Relaxed point defects in ZrSbIr (F-43m)

Each is one defect in a periodic cell, named by the atoms that it adds and removes. Nearby atoms may have rearranged, and its site needn't be the most stable one. Unless it was free, the lattice is the bulk crystal's, which may come from another functional.

One interstitial He atom (HeIr4Sb4Zr4), relaxed in r2SCAN with the lattice free:
13
Lattice="0 0 -6.3516 6.3516 0 0 6.3516 -6.3516 -6.3516" pbc="T T T"
Zr 6.364 -6.28 -12.585
Sb 9.524 -6.266 -12.571
Ir 7.951 -4.694 -10.998
Sb 6.379 -6.266 -9.425
Zr 9.538 -6.28 -9.411
Sb 3.172 -3.121 -9.425
Zr 6.364 -3.107 -9.411
Ir 4.776 -4.694 -7.822
Ir 1.6 -1.518 -7.822
He 4.776 -1.518 -7.822
Zr 3.187 -3.107 -6.233
Sb 6.379 -3.121 -6.219
Ir 4.776 -1.518 -4.646
